Relaxed surfaces of TlAuS2 (P42/m)

Miller indices refer to the conventional cell with roughly a = 5.6 Å, c = 7.0 Å. A slab's termination, or an adsorbate's site, needn't be the most stable one. Unless it was free, the lattice is the bulk crystal's, which may come from another functional.

A (211) slab (10 Au, 20 S and 10 Tl atoms), relaxed in r2SCAN+rVV10 with the first 14 atoms held:
40
Lattice="8.9897 0 0 -1.7968 10.4841 0 0 0 28.1126" pbc="T T F"
S 7.251 9.614 11.977
S 2.884 9.957 12.219
Tl 7.641 7.093 12.265
S 6.105 2.378 13.505
Tl 1.348 5.243 13.459
S 1.738 2.721 13.747
Au 7.191 4.318 14.056
Au 6.293 9.56 14.056
S 3.655 5.914 14.366
S -0.712 6.257 14.608
Tl 4.045 3.392 14.653
Tl 6.742 1.542 15.848
S 0.712 9.162 15.893
S 5.335 9.505 16.135
S 7.602 4.416 8.024
Tl 1.636 4.594 8.501
S 4.335 9.63 8.632
Au 7.234 1.124 9.066
S 2.174 1.641 9.337
S 8.291 3.081 9.521
Au 6.346 5.597 9.512
Tl 4.209 0.404 9.779
Tl 4.937 8.888 11.044
S 0.746 6.073 11.076
S 5.293 6.372 11.365
Au 2.021 2.218 11.548
Au 1.8 8.044 11.6
Au 3.593 0.591 16.513
Au 3.372 6.417 16.564
S 0.1 2.263 16.747
S 4.647 2.562 17.037
Tl -1.341 10.231 17.069
Tl 1.184 8.231 18.334
Au 8.037 3.038 18.601
S 6.092 5.554 18.592
S 3.22 6.994 18.776
Au 7.149 7.511 19.047
S -0.738 9.489 19.48
Tl 3.757 4.041 19.612
S 6.781 4.219 20.089

A (211) slab (10 Au, 20 S and 10 Tl atoms), relaxed in r2SCAN+rVV10:
40
Lattice="8.9897 0 0 -1.7968 10.4841 0 0 0 25.1486" pbc="T T F"
S 7.92 0.427 6.877
S 4.179 6.77 6.864
Au 5.117 8.852 6.977
S -0.264 7.295 7.221
Tl -0.763 9.707 7.575
S 1.72 10.353 8.047
Tl 2.045 7.684 8.121
Au 6.75 1.84 8.262
Tl 5.066 5.869 9.113
S 5.469 3.245 9.569
S 0.748 2.998 9.655
Au 1.899 4.938 10.04
Au 0.791 10.201 10.141
S 3.005 6.898 10.414
S 7.183 6.575 10.463
Tl 7.609 4.034 10.756
Tl 1.349 2.22 12.042
S 4.373 9.747 11.998
S -0.116 10.115 12.253
Au 7.191 1.234 12.574
Au 6.293 6.476 12.574
S 3.713 2.837 12.896
Tl 4.044 0.248 13.107
S 8.213 3.204 13.15
Tl 4.977 8.917 14.392
S 0.592 6.054 14.735
S 5.403 6.377 14.685
Au 2.806 2.751 15.007
Au 1.698 8.013 15.109
S 2.849 9.954 15.494
S 7.118 9.706 15.579
Tl 7.52 7.083 16.036
Au 7.633 0.628 16.886
Tl 1.551 5.268 17.027
S 1.876 2.598 17.102
Tl 4.359 3.244 17.574
S 3.861 5.656 17.927
Au 7.469 4.099 18.171
S 6.462 2.04 18.272
S -0.583 6.182 18.285

A (101) slab (6 Au, 12 S and 6 Tl atoms), relaxed in r2SCAN+rVV10:
24
Lattice="5.686 0 0 0 8.9897 0 0 0 25.8682" pbc="T T F"
S 4.927 1.819 6.415
S 4.579 6.276 7.307
Tl 5.428 3.84 7.568
Au 0.389 0.769 8.081
Au 2.838 5.29 8.449
Tl 0.001 6.726 9.616
S 1.137 4.378 9.678
S 1.59 8.769 9.751
S 4.195 7.408 11.602
Tl 0.056 0.544 11.68
S 4.544 2.82 11.788
Au 2.843 1.797 12.934
Au 0 6.292 12.934
S 1.142 0.773 14.08
Tl 5.63 3.05 14.188
S 1.491 5.175 14.266
S 4.096 3.814 16.117
S 4.549 8.206 16.19
Tl 5.685 5.857 16.252
Au 2.848 7.293 17.419
Au 5.297 2.824 17.788
Tl 0.258 8.743 18.3
S 1.107 6.307 18.561
S 0.759 1.775 19.453

A (112) slab (10 Au, 20 S and 10 Tl atoms), relaxed in r2SCAN+rVV10:
40
Lattice="8.0412 0 0 0 10.6369 0 0 0 27.92" pbc="T T F"
S 3.811 9.365 6.955
S 0.443 3.383 7.632
Au 2.629 3.145 8.216
Tl 4.168 0.468 8.536
Au 2.981 7.965 8.55
S 4.837 2.919 8.818
Tl 0.273 5.393 8.903
S 6.544 7.069 9.667
S 2.238 6.569 10.187
S 3.797 0.106 11.124
Tl 0.438 8.118 11.133
Au 6.083 10.633 11.228
Tl 4.149 2.658 11.323
Au 6.282 5.407 11.251
S 0.324 0.02 11.413
S 2.249 3.987 12.459
S 6.046 3.721 12.796
S 7.781 7.633 13.653
Au 2.01 2.278 13.96
Tl 4.135 5.019 13.95
Au 2.01 7.596 13.96
Tl 7.927 10.173 13.97
S 4.281 7.56 14.267
S 6.016 0.835 15.124
S 1.772 0.568 15.461
S 3.696 4.535 16.507
Tl 7.912 1.898 16.597
Au 5.979 4.559 16.692
Au 5.78 9.786 16.669
S 0.224 4.449 16.796
Tl 3.583 7.074 16.787
S 1.783 8.623 17.733
S 5.518 8.124 18.253
Tl 3.748 9.799 19.017
S 7.225 1.636 19.102
Tl 7.894 4.087 19.384
Au 1.04 7.228 19.37
Au 1.392 1.41 19.704
S 3.578 1.172 20.288
S 0.209 5.827 20.965

A (111) slab (16 Au, 32 S and 16 Tl atoms), relaxed in r2SCAN+rVV10 with the first 22 atoms held:
64
Lattice="8.9897 0 0 1.7968 14.3843 0 0 0 28.8042" pbc="T T F"
Tl 9.438 4.72 11.791
Tl 5.842 11.912 11.791
Au 6.292 5.394 12.661
Au 2.695 12.586 12.661
Tl 3.145 6.068 13.532
Tl 8.538 13.26 13.532
S 7.378 1.282 14.164
S 3.781 8.474 14.164
S 0.838 5.222 14.278
S 6.232 12.414 14.278
Au 1.797 3.146 14.402
Au 7.19 10.338 14.402
S 2.755 1.07 14.526
S 8.148 8.262 14.526
S 5.206 5.01 14.641
S 1.609 12.202 14.641
Tl 0.448 0.224 15.273
Tl 5.842 7.416 15.273
Au 6.292 0.898 16.143
Au 2.695 8.091 16.143
Tl 3.145 1.573 17.013
Tl 8.538 8.765 17.013
S 7.164 10.968 7.072
S 1.84 1.198 7.29
S 2.825 11.073 7.499
Au 3.247 13.331 7.505
S 6.2 2.623 7.565
Tl 9.357 10.825 7.981
Tl 4.009 1.84 8.342
Au 6.233 10.164 8.988
Au 0.769 1.799 9.235
Tl 6.653 3.426 9.91
Tl 3.144 10.62 10.088
S 9.72 9.89 10.468
Au 1.647 7.803 10.64
S 7.341 5.811 10.658
S 3.816 13.078 10.726
S 4.283 2.645 10.822
Au 5.274 0.576 10.92
S 2.661 5.777 10.977
S 5.27 9.498 10.972
S 8.117 12.915 10.995
S 8.679 2.323 11.17
S 9.297 11.161 17.634
S 0.869 0.569 17.81
S 3.716 3.986 17.833
S 6.326 7.708 17.827
Au 3.713 12.909 17.884
S 4.704 10.839 17.982
S 5.171 0.406 18.078
S 1.645 7.673 18.147
Au 7.339 5.681 18.164
S 8.256 3.594 18.336
Tl 5.843 2.864 18.716
Tl 2.334 10.058 18.894
Au 8.218 11.685 19.569
Au 2.753 3.32 19.816
Tl 4.977 11.645 20.463
Tl 8.619 2.659 20.823
S 2.787 10.861 21.239
Au 5.74 0.153 21.3
S 6.161 2.411 21.305
S 7.147 12.286 21.514
S 1.823 2.517 21.733

A (001) slab (12 Au, 24 S and 12 Tl atoms), relaxed in r2SCAN+rVV10:
48
Lattice="5.686 0 0 0 11.372 0 0 0 35.2889" pbc="T T F"
S 1.026 6.493 6.648
Au 0 8.529 6.621
S 4.66 10.565 6.648
Tl 0.177 6.21 8.842
Tl 5.509 10.848 8.842
S 4.617 1.453 10.459
S 1.069 4.233 10.459
Au 2.801 5.74 10.525
Au 2.885 11.318 10.525
S 4.494 7.269 10.704
S 1.192 9.79 10.704
Tl 0.032 0.137 12.347
Tl 5.654 5.549 12.347
S 1.513 6.81 14.048
Au 0 8.529 14.032
S 4.173 10.249 14.048
S 1.552 1.155 14.173
Au 0 2.843 14.19
S 4.134 4.531 14.173
Tl 0.017 5.761 15.877
Tl 5.669 11.297 15.877
Au 2.843 0 17.644
S 4.546 1.532 17.613
S 1.14 4.154 17.613
Au 2.843 5.686 17.644
S 4.546 7.218 17.676
S 1.14 9.84 17.676
Tl 0.017 0.075 19.412
Tl 5.669 5.611 19.412
S 1.552 6.841 21.116
Au 0 8.529 21.099
S 4.134 10.217 21.116
S 1.513 1.123 21.241
S 4.173 4.563 21.241
Au 0 2.843 21.257
Tl 0.032 5.823 22.942
Tl 5.654 11.235 22.942
S 4.494 1.583 24.585
S 1.192 4.104 24.585
Au 2.801 0.054 24.764
Au 2.885 5.632 24.764
S 4.617 7.139 24.83
S 1.069 9.919 24.83
Tl 0.177 0.524 26.446
Tl 5.509 5.162 26.446
S 1.026 0.807 28.641
S 4.66 4.879 28.641
Au 0 2.843 28.668

A (211) slab (16 Au, 32 S and 16 Tl atoms), relaxed in r2SCAN+rVV10 with the first 22 atoms held:
64
Lattice="8.9897 0 0 -1.7968 10.4841 0 0 0 32.3143" pbc="T T F"
S 3.655 2.83 12.884
S 8.278 3.173 13.126
Tl 4.045 0.309 13.171
S 0.712 6.078 14.411
Tl 4.945 8.943 14.366
S 5.335 6.421 14.653
Au 2.697 2.776 14.963
Au 1.798 8.018 14.963
S 7.251 9.614 15.272
S 2.884 9.957 15.515
Tl 7.641 7.093 15.56
S 6.105 2.378 16.8
Tl 1.348 5.243 16.754
S 1.738 2.721 17.042
Au 7.191 4.318 17.351
Au 6.293 9.56 17.351
S 3.655 5.914 17.661
Tl 4.045 3.392 17.949
S -0.712 6.257 17.903
Tl 6.742 1.542 19.143
S 0.712 9.162 19.188
S 5.335 9.505 19.431
S 4.15 6.649 6.811
S 7.888 0.308 6.901
Au 5.093 8.728 6.967
S -0.282 7.208 7.212
Tl -0.774 9.619 7.583
S 1.723 10.272 7.981
Tl 2.037 7.603 8.079
Au 6.722 1.718 8.29
Tl 5.015 5.733 9.058
S 0.705 2.957 9.587
S 5.455 3.141 9.59
Au 1.87 4.885 9.999
Au 0.847 10.137 10.098
S 7.102 6.512 10.418
S 2.998 6.834 10.376
Tl 7.593 3.997 10.757
Tl 1.345 2.136 11.941
S 4.318 9.774 11.979
S -0.054 10.059 12.21
Au 6.15 6.435 12.5
Au 7.19 1.234 12.555
Au 3.597 0.617 19.76
Au 2.84 5.9 19.814
S 0.054 2.276 20.104
S 4.671 2.562 20.335
Tl -1.345 10.199 20.374
Tl 1.396 8.338 21.557
S 5.992 5.501 21.938
S 1.888 5.823 21.896
Au 8.142 2.199 22.216
Au 7.12 7.45 22.315
S 3.534 9.194 22.724
S -0.705 9.378 22.727
Tl 3.974 6.602 23.257
Au 4.064 0.133 24.024
Tl 6.953 4.732 24.236
S 7.267 2.064 24.333
Tl 0.774 2.717 24.732
S 0.282 5.128 25.103
Au 3.896 3.607 25.348
S 2.898 1.544 25.413
S 4.84 5.686 25.503
